Relaxed crystal structures

W4CoNiB4 (Pmmm), relaxed in r2SCAN:
{"group": "Pmmm", "cell": {"a": 7.066, "b": 4.542, "c": 3.178}, "sites": [["Co", "1a", 0, 0, 0], ["Ni", "1h", 0.5, 0.5, 0.5], ["W", "2k", 0.1991, 0.5, 0], ["W", "2j", 0.7021, 0, 0.5], ["B", "2n", 0, 0.2921, 0.5], ["B", "2o", 0.5, 0.7969, 0]]}

TcCoB2 (Pnma), relaxed in r2SCAN:
{"group": "Pnma", "cell": {"a": 5.874, "b": 3.021, "c": 7.994}, "sites": [["Tc", "4c", 0.8783, 0.25, 0.12], ["Co", "4c", 0.4852, 0.75, 0.1155], ["B", "4c", 0.1591, 0.75, 0.1779], ["B", "4c", 0.2653, 0.25, 0.0829]]}

WCo2B3 (P21/m), relaxed in r2SCAN:
{"group": "P2_1/m", "cell": {"a": 5.731, "b": 3.079, "c": 6.307, "beta": 110.31}, "sites": [["W", "2e", 0.2021, 0.25, 0.1744], ["Co", "2e", 0.789, 0.25, 0.4597], ["Co", "2e", 0.5683, 0.75, 0.1469], ["B", "2e", 0.9321, 0.75, 0.2476], ["B", "2e", 0.784, 0.25, 0.1153], ["B", "2e", 0.5202, 0.75, 0.4378]]}

VFeCo3B5 (P21/m), relaxed in r2SCAN:
{"group": "P2_1/m", "cell": {"a": 13.195, "b": 2.989, "c": 4.048, "beta": 94.87}, "sites": [["V", "2e", 0.0267, 0.25, 0.2665], ["Fe", "2e", 0.1768, 0.75, 0.5412], ["Co", "2e", 0.2383, 0.25, 0.0666], ["Co", "2e", 0.3741, 0.75, 0.8356], ["Co", "2e", 0.4326, 0.25, 0.3505], ["B", "2e", 0.0967, 0.25, 0.7916], ["B", "2e", 0.1236, 0.75, 0.0232], ["B", "2e", 0.2947, 0.25, 0.5669], ["B", "2e", 0.3202, 0.75, 0.3292], ["B", "2e", 0.4874, 0.25, 0.8746]]}

MnFe3CoB5 (P21/m), relaxed in r2SCAN:
{"group": "P2_1/m", "cell": {"a": 13.617, "b": 2.936, "c": 4.034, "beta": 93.91}, "sites": [["Mn", "2e", 0.0307, 0.25, 0.2628], ["Fe", "2e", 0.1758, 0.75, 0.5279], ["Fe", "2e", 0.2305, 0.25, 0.0428], ["Fe", "2e", 0.3718, 0.75, 0.8366], ["Co", "2e", 0.4323, 0.25, 0.3521], ["B", "2e", 0.0874, 0.25, 0.7713], ["B", "2e", 0.1146, 0.75, 0.0104], ["B", "2e", 0.2928, 0.25, 0.5471], ["B", "2e", 0.3215, 0.75, 0.324], ["B", "2e", 0.4867, 0.25, 0.8744]]}

CrFe2Co2B5 (P21/m), relaxed in r2SCAN:
{"group": "P2_1/m", "cell": {"a": 13.442, "b": 2.945, "c": 4.027, "beta": 94.3}, "sites": [["Cr", "2e", 0.0292, 0.25, 0.2571], ["Fe", "2e", 0.177, 0.75, 0.537], ["Fe", "2e", 0.2321, 0.25, 0.0601], ["Co", "2e", 0.3738, 0.75, 0.8433], ["Co", "2e", 0.433, 0.25, 0.3549], ["B", "2e", 0.0886, 0.25, 0.7774], ["B", "2e", 0.1167, 0.75, 0.0182], ["B", "2e", 0.2962, 0.25, 0.5695], ["B", "2e", 0.3226, 0.75, 0.3332], ["B", "2e", 0.4872, 0.25, 0.8753]]}
